Relaxed structures: Ni2Al3 with Sb on 6 of 12 Al sites

The cell and atoms relaxed within their starting symmetry. The learned potential PET-MAD chose the sites of any additives.

The crystal (Al3Ni4Sb3), relaxed in r2SCAN:
{"group": "Cm", "cell": {"a": 12.19, "b": 4.041, "c": 9.164, "beta": 130.9}, "sites": [["Al", "2a", 0.1422, 0.5, 0.8246], ["Al", "2a", 0.3696, 0, 0.6953], ["Al", "2a", 0.4411, 0.5, 0.9797], ["Ni", "2a", 0.0771, 0.5, 0.0323], ["Ni", "2a", 0.2164, 0.5, 0.6422], ["Ni", "2a", 0.2909, 0, 0.8719], ["Ni", "2a", 0.4195, 0, 0.4777], ["Sb", "2a", 0.0514, 0, 0.4771], ["Sb", "2a", 0.2392, 0, 0.0985], ["Sb", "2a", 0.2528, 0.5, 0.401]]}
